Relaxed structures from a DFT study of these cases:
- solid Sr(C9H10BN6)2 (C9H10BN6 has SMILES c1cnn([BH-](n2cccn2)n2cccn2)c1); molecular crystal, 4 formula units per primitive cell
- gaseous Sr(C9H10BN6)2 (C9H10BN6 has SMILES c1cnn([BH-](n2cccn2)n2cccn2)c1); 4 formula units per primitive cell

They can include metastable forms, forms that only their symmetry keeps from distorting, and reference structures, such as a clean host or a free molecule. Many lattices were held, and may come from another functional.

The crystal (Sr(C9H10BN6)2), relaxed in rev-vdW-DF2 with the lattice free:
{"group": "P2_1/c", "cell": {"a": 13.391, "b": 14.855, "c": 11.718, "beta": 94.97}, "sites": [["B", "4e", 0.0131, 0.7187, 0.6389], ["B", "4e", 0.4606, 0.5937, 0.2129], ["C", "4e", 0.0257, 0.5151, 0.8148], ["C", "4e", 0.0281, 0.6615, 0.8477], ["C", "4e", 0.0354, 0.5789, 0.9036], ["C", "4e", 0.1557, 0.2196, 0.4558], ["C", "4e", 0.1845, 0.7314, 0.0722], ["C", "4e", 0.1944, 0.1697, 0.0772], ["C", "4e", 0.208, 0.6587, 0.4507], ["C", "4e", 0.2277, 0.246, 0.5417], ["C", "4e", 0.2323, 0.0511, 0.7014], ["C", "4e", 0.251, 0.7389, 0.4957], ["C", "4e", 0.2778, 0.0653, 0.8124], ["C", "4e", 0.292, 0.5142, 0.8237], ["C", "4e", 0.2945, 0.5105, 0.1533], ["C", "4e", 0.3148, 0.5431, 0.7149], ["C", "4e", 0.3733, 0.0388, 0.3629], ["C", "4e", 0.4629, 0.738, 0.7738], ["C", "4e", 0.4852, 0.2451, 0.0437], ["C", "4e", 0.4907, 0.689, 0.8725], ["H", "4e", 0.0169, 0.7086, 0.186], ["H", "4e", 0.0258, 0.0582, 0.3193], ["H", "4e", 0.0311, 0.73, 0.8803], ["H", "4e", 0.047, 0.5672, 0.9951], ["H", "4e", 0.1502, 0.1591, 0.4034], ["H", "4e", 0.1645, 0.0819, 0.6616], ["H", "4e", 0.1861, 0.6722, 0.127], ["H", "4e", 0.2259, 0.5308, 0.867], ["H", "4e", 0.2289, 0.1246, 0.1427], ["H", "4e", 0.2357, 0.6129, 0.388], ["H", "4e", 0.2543, 0.109, 0.8797], ["H", "4e", 0.2716, 0.5867, 0.6543], ["H", "4e", 0.2904, 0.5411, 0.0687], ["H", "4e", 0.2938, 0.2094, 0.5752], ["H", "4e", 0.3197, 0.7289, 0.9741], ["H", "4e", 0.3893, 0.0751, 0.4431], ["H", "4e", 0.4369, 0.7158, 0.6881], ["H", "4e", 0.4453, 0.6248, 0.1176], ["H", "4e", 0.4588, 0.2464, 0.4538], ["H", "4e", 0.492, 0.6162, 0.8814], ["N", "4e", 0.0139, 0.5557, 0.712], ["N", "4e", 0.0151, 0.646, 0.7336], ["N", "4e", 0.0845, 0.2151, 0.9423], ["N", "4e", 0.1072, 0.7095, 0.571], ["N", "4e", 0.1082, 0.1461, 0.017], ["N", "4e", 0.1214, 0.6405, 0.4967], ["N", "4e", 0.3616, 0.0155, 0.8311], ["N", "4e", 0.3714, 0.5311, 0.2323], ["N", "4e", 0.4037, 0.5102, 0.6891], ["N", "4e", 0.4395, 0.0402, 0.2814], ["N", "4e", 0.4706, 0.673, 0.2993], ["N", "4e", 0.4975, 0.1619, 0.0876], ["Sr", "2a", 0, 0, 0], ["Sr", "2b", 0.5, 0, 0]]}

A free molecule (2 B, 18 C, 20 H, 12 N and 1 Sr atoms), relaxed in rev-vdW-DF2:
53
pbc="F F F"
H -3.541 -2.058 4.208
H 3.287 2.505 4.173
H -3.262 4.88 -0.177
H 3.541 2.058 -4.208
H -3.287 -2.505 -4.173
H 3.262 -4.88 0.177
H -2.942 0.584 4.748
H 0.62 2.964 4.73
H -2.796 4.204 2.461
H 2.942 -0.584 -4.748
H -0.62 -2.964 -4.73
H 2.796 -4.204 -2.461
H -2.165 -2.552 1.866
H 3.199 1.033 1.838
H -1.945 2.899 -1.579
H 2.165 2.552 -1.866
H -3.199 -1.033 -1.838
H 1.945 -2.899 1.579
H -1.642 2.487 3.831
H 1.642 -2.487 -3.831
C -2.917 -1.379 3.638
C 2.416 2.185 3.611
C -2.699 4.04 0.214
C 2.917 1.379 -3.638
C -2.416 -2.185 -3.611
C 2.699 -4.04 -0.214
C -2.627 -0.052 3.927
C 1.081 2.426 3.908
C -2.475 3.716 1.546
C 2.627 0.052 -3.927
C -1.081 -2.426 -3.908
C 2.475 -3.716 -1.546
C -2.219 -1.634 2.448
C 2.376 1.437 2.424
C -2.031 3.035 -0.502
C 2.219 1.634 -2.448
C -2.376 -1.437 -2.424
C 2.031 -3.035 0.502
N -1.809 0.431 2.959
N 0.315 1.851 2.948
N -1.722 2.59 1.595
N 1.809 -0.431 -2.959
N -0.315 -1.851 -2.948
N 1.722 -2.59 -1.595
N -1.551 -0.542 2.038
N 1.109 1.235 2.025
N -1.442 2.16 0.33
N 1.551 0.542 -2.038
N -1.109 -1.235 -2.025
N 1.442 -2.16 -0.33
B -1.233 1.867 2.876
B 1.233 -1.867 -2.876
Sr 0 0 0

A free molecule (2 B, 18 C, 20 H, 12 N and 1 Sr atoms), relaxed in rev-vdW-DF2:
53
pbc="F F F"
H -2.658 -2.284 4.71
H 3.217 3.346 3.594
H -4.07 4.23 -0.089
H 4.292 1.692 -3.63
H -3.152 -1.614 -4.682
H 2.371 -5.369 0.097
H -2.499 0.459 5.002
H 0.588 3.374 4.444
H -3.199 3.868 2.508
H 3.315 -0.755 -4.463
H -0.556 -2.508 -4.988
H 2.35 -4.438 -2.504
H -1.426 -2.732 2.28
H 3.137 1.74 1.35
H -2.618 2.359 -1.508
H 2.791 2.237 -1.378
H -3.083 -0.294 -2.259
H 1.199 -3.31 1.515
H -1.639 2.47 3.835
H 1.639 -2.47 -3.835
C -2.216 -1.558 4.035
C 2.36 2.849 3.152
C -3.337 3.522 0.283
C 3.51 1.09 -3.18
C -2.309 -1.477 -4.014
C 1.992 -4.425 -0.277
C -2.146 -0.181 4.2
C 1.044 2.875 3.595
C -2.912 3.355 1.595
C 3.032 -0.14 -3.614
C -1.009 -1.935 -4.185
C 1.99 -3.974 -1.59
C -1.588 -1.791 2.802
C 2.324 2.035 2.01
C -2.603 2.571 -0.441
C 2.751 1.369 -2.034
C -2.277 -0.803 -2.784
C 1.394 -3.382 0.447
N -1.514 0.35 3.125
N 0.292 2.12 2.757
N -1.986 2.365 1.625
N 2.055 -0.546 -2.768
N -0.271 -1.547 -3.116
N 1.424 -2.742 -1.622
N -1.164 -0.64 2.253
N 1.076 1.596 1.77
N -1.789 1.872 0.368
N 1.874 0.383 -1.784
N -1.048 -0.844 -2.242
N 1.051 -2.367 -0.364
B -1.23 1.853 2.877
B 1.23 -1.853 -2.877
Sr 0 0 0
